Relaxed structures: Fm-3m ZrN(100) on P63/mmc Hf2S(10-12)

4 cells of ZrN(100) on 1 of Hf2S(10-12), with [011] along [1-210]; the film is strained by +3.9% and +1.0% in the plane and −0.6% along its normal. The learned potential PET-MAD placed the film on the substrate, for up to three pairs of terminations. DFT then relaxed up to 6 Å on each side of the interface, with the rest of the substrate held and the rest of the film rigid, and the same atoms of each slab alone.

The interface (20 Hf, 24 N, 10 S and 24 Zr atoms), relaxed in r2SCAN+rVV10:
78
Lattice="3.3657 0 0 0 13.0809 0 0 0 38.4" pbc="T T F"
S 1.677 4.039 6.717
S 3.362 10.498 6.687
Hf 1.678 8.577 6.802
Hf 3.355 6.025 6.938
Hf 0.004 12.85 7.811
Hf 3.361 2.857 8.3
Hf 3.365 9.836 9.281
S 3.363 5.26 9.392
S 1.686 11.792 9.404
Hf 1.679 7.279 9.486
Hf 1.682 1.175 10.27
Hf 1.681 4.119 11.015
Hf 1.683 11.1 11.898
S 0 0.023 11.986
S 1.683 6.563 11.986
Hf 0 8.567 12.074
Hf 0 2.459 12.944
Hf 0 5.404 13.658
Hf 0 12.454 14.533
S 1.683 1.343 14.597
S 0.001 7.891 14.554
Hf 1.683 9.959 14.703
Hf 1.683 3.698 15.613
Hf 1.683 6.699 16.149
Hf 1.683 0.534 17.041
S 1.684 9.306 17.102
S 0 2.533 17.366
Hf 0.001 11.156 17.994
Hf 0.001 5.001 18.123
Hf 0.001 7.997 18.46
Zr 1.684 3.021 20.303
N 0.001 11.335 20.286
Zr 1.684 12.93 20.257
N 0.002 1.488 20.443
N 0.001 4.673 20.351
Zr 1.684 9.701 20.446
Zr 1.684 6.311 20.454
N 0.001 7.992 20.525
Zr 0.001 1.438 22.627
N 1.684 3.07 22.55
Zr 0.001 4.688 22.594
Zr 0.001 8.003 22.639
Zr 0.001 11.291 22.574
N 1.684 12.914 22.563
N 1.684 6.347 22.67
N 1.684 9.646 22.664
N 0.002 1.452 24.9
Zr 1.684 3.087 24.9
N 0.002 4.722 24.9
Zr 1.684 6.357 24.9
N 0.002 7.992 24.9
Zr 1.684 9.627 24.9
N 0.002 11.262 24.9
Zr 1.684 12.897 24.9
Zr 0.002 1.452 27.175
N 1.684 3.087 27.175
Zr 0.002 4.722 27.175
N 1.684 6.357 27.175
Zr 0.002 7.992 27.175
N 1.684 9.627 27.175
Zr 0.002 11.262 27.175
N 1.684 12.897 27.175
Zr 1.685 3.086 29.435
Zr 1.685 6.357 29.435
Zr 1.685 9.627 29.435
Zr 1.685 12.897 29.435
N 0.004 1.451 29.471
N 0.004 4.721 29.471
N 0.004 7.991 29.471
N 0.004 11.262 29.471
Zr 0.003 1.452 31.603
Zr 0.003 4.722 31.603
Zr 0.003 7.992 31.603
Zr 0.003 11.262 31.603
N 1.689 3.087 31.779
N 1.689 6.358 31.779
N 1.689 9.628 31.779
N 1.689 12.898 31.779

The strained slab of Fm-3m ZrN(100) alone (24 N and 24 Zr atoms), relaxed in r2SCAN+rVV10:
48
Lattice="3.3657 0 0 0 13.0809 0 0 0 25.6" pbc="T T F"
N 0.003 1.461 7.093
N 0.003 4.731 7.094
N 0.003 8.002 7.094
N 0.003 11.272 7.094
Zr 1.686 3.096 7.247
Zr 1.683 6.367 7.247
Zr 1.685 9.637 7.247
Zr 1.683 12.907 7.247
Zr 0.002 1.461 9.413
N 1.685 3.097 9.375
Zr 0.002 4.732 9.413
N 1.685 6.367 9.375
Zr 0.002 8.002 9.413
N 1.685 9.637 9.375
Zr 0.002 11.272 9.413
N 1.685 12.907 9.375
N 0.002 1.462 11.662
Zr 1.685 3.097 11.662
N 0.002 4.732 11.662
Zr 1.685 6.367 11.662
N 0.002 8.002 11.662
Zr 1.685 9.637 11.662
N 0.002 11.272 11.662
Zr 1.685 12.907 11.662
Zr 0.002 1.462 13.938
N 1.685 3.097 13.938
Zr 0.002 4.732 13.938
N 1.685 6.367 13.938
Zr 0.002 8.002 13.938
N 1.685 9.637 13.938
Zr 0.002 11.272 13.938
N 1.685 12.907 13.938
N 0.004 1.461 16.233
Zr 1.685 3.096 16.198
N 0.004 4.731 16.233
Zr 1.685 6.367 16.198
N 0.004 8.002 16.233
Zr 1.685 9.637 16.198
N 0.004 11.272 16.233
Zr 1.685 12.907 16.198
Zr 0.003 1.462 18.365
Zr 0.003 4.732 18.365
Zr 0.003 8.002 18.365
Zr 0.003 11.273 18.365
N 1.69 3.098 18.541
N 1.69 6.368 18.541
N 1.69 9.638 18.541
N 1.69 12.908 18.541

The interface (20 Hf, 24 N, 10 S and 24 Zr atoms), relaxed in r2SCAN+rVV10:
78
Lattice="3.3657 0 0 0 13.0809 0 0 0 38.4" pbc="T T F"
Hf 1.685 1.569 6.551
S 1.677 4.038 7.129
S 3.363 10.472 7.179
Hf 1.678 8.589 7.283
Hf 3.357 6.069 7.437
Hf 3.365 12.882 8.199
Hf 3.362 2.887 8.867
Hf 3.364 9.801 9.76
S 3.364 5.278 9.876
S 1.682 11.785 9.878
Hf 1.68 7.27 9.978
Hf 1.682 1.167 10.767
Hf 1.683 4.127 11.511
Hf 1.683 11.1 12.381
S 0 0.023 12.469
S 1.683 6.563 12.469
Hf 0 8.567 12.557
Hf 0.001 2.463 13.379
Hf 0.001 5.444 14.188
S 1.684 1.295 14.96
Hf 0.002 12.385 14.963
S 0.003 7.9 15.094
Hf 1.685 9.91 15.294
Hf 1.684 3.644 15.995
Hf 1.686 6.804 16.783
Hf 1.684 0.536 17.367
S 0 2.457 17.718
S 1.688 9.228 17.819
Hf 0.005 11.185 18.059
Hf 0.004 4.904 18.297
Zr 1.692 2.944 20.318
N 0.008 11.206 20.338
N 0.008 4.753 20.428
Zr 1.69 6.484 20.426
Zr 1.69 9.587 20.442
Zr 1.692 12.862 20.368
N 0.009 1.447 20.549
N 0.007 8.009 20.527
N 1.692 3.053 22.614
Zr 0.008 4.692 22.613
N 1.691 12.862 22.63
Zr 0.009 1.391 22.682
N 1.691 6.323 22.652
Zr 0.008 7.966 22.715
N 1.691 9.613 22.668
Zr 0.008 11.238 22.657
N 0.009 1.413 24.947
Zr 1.692 3.048 24.947
N 0.009 4.683 24.947
Zr 1.692 6.319 24.947
N 0.009 7.954 24.947
Zr 1.692 9.589 24.947
N 0.009 11.224 24.947
Zr 1.692 12.859 24.947
Zr 0.009 1.413 27.222
N 1.692 3.048 27.222
Zr 0.009 4.683 27.222
N 1.692 6.319 27.222
Zr 0.009 7.954 27.222
N 1.692 9.589 27.222
Zr 0.009 11.224 27.222
N 1.692 12.859 27.222
N 0.011 1.413 29.518
Zr 1.692 3.048 29.482
N 0.011 4.683 29.518
Zr 1.692 6.318 29.482
N 0.011 7.953 29.518
Zr 1.692 9.588 29.482
N 0.011 11.223 29.518
Zr 1.692 12.859 29.482
Zr 0.01 1.414 31.65
Zr 0.01 4.684 31.65
Zr 0.01 7.954 31.65
Zr 0.01 11.224 31.65
N 1.696 3.049 31.826
N 1.696 6.319 31.826
N 1.696 9.589 31.826
N 1.696 12.86 31.826

The interface (20 Hf, 24 N, 10 S and 24 Zr atoms), relaxed in r2SCAN+rVV10:
78
Lattice="3.3657 0 0 0 13.0809 0 0 0 40.32" pbc="T T F"
Hf 1.679 11.808 7.29
Hf 1.689 1.512 8.044
S 1.676 4.009 8.643
Hf 1.676 8.533 8.825
S 3.361 10.516 8.754
Hf 3.355 6.03 8.962
Hf 0 12.908 9.79
Hf 3.363 2.885 10.4
Hf 3.363 9.8 11.307
S 3.364 5.264 11.414
S 1.682 11.786 11.444
Hf 1.679 7.261 11.511
Hf 1.683 1.177 12.328
Hf 1.683 4.127 13.06
Hf 1.683 11.1 13.93
S 0 0.023 14.018
S 1.683 6.563 14.018
Hf 0 8.567 14.106
Hf 3.345 2.452 14.982
Hf 3.338 5.438 15.66
S 0.157 7.835 16.592
Hf 0.006 12.424 16.62
S 1.65 1.342 16.677
Hf 1.841 9.85 16.695
Hf 1.563 3.82 17.555
Hf 1.848 6.751 18.263
S 2.296 9.12 19.106
S 3.185 2.772 19.162
Hf 1.466 0.815 19.336
Hf 0.661 11.03 19.359
N 1.181 1.017 21.588
Zr 2.856 5.832 21.555
Zr 2.659 9.071 21.637
N 0.969 10.73 21.614
Zr 2.863 2.648 21.694
N 1.16 4.251 21.714
N 1.048 7.487 21.708
Zr 2.757 12.418 21.666
N 2.791 5.87 23.815
Zr 1.124 0.965 23.855
N 2.805 2.611 23.905
Zr 1.125 4.254 23.927
Zr 1.094 7.474 23.908
N 2.751 9.121 23.868
Zr 1.047 10.762 23.856
N 2.768 12.4 23.913
N 1.096 0.961 26.169
Zr 2.779 2.596 26.169
N 1.096 4.231 26.169
Zr 2.779 5.867 26.169
N 1.096 7.502 26.169
Zr 2.779 9.137 26.169
N 1.096 10.772 26.169
Zr 2.779 12.407 26.169
Zr 1.096 0.961 28.444
N 2.779 2.596 28.444
Zr 1.096 4.231 28.444
N 2.779 5.867 28.444
Zr 1.096 7.502 28.444
N 2.779 9.137 28.444
Zr 1.096 10.772 28.444
N 2.779 12.407 28.444
N 1.098 0.961 30.74
Zr 2.779 2.596 30.704
N 1.098 4.231 30.74
Zr 2.779 5.866 30.704
N 1.098 7.501 30.74
Zr 2.779 9.136 30.704
N 1.098 10.771 30.74
Zr 2.779 12.407 30.704
Zr 1.097 0.962 32.872
Zr 1.097 4.232 32.872
Zr 1.097 7.502 32.872
Zr 1.097 10.772 32.872
N 2.784 2.597 33.047
N 2.784 5.867 33.047
N 2.784 9.138 33.047
N 2.784 12.408 33.047
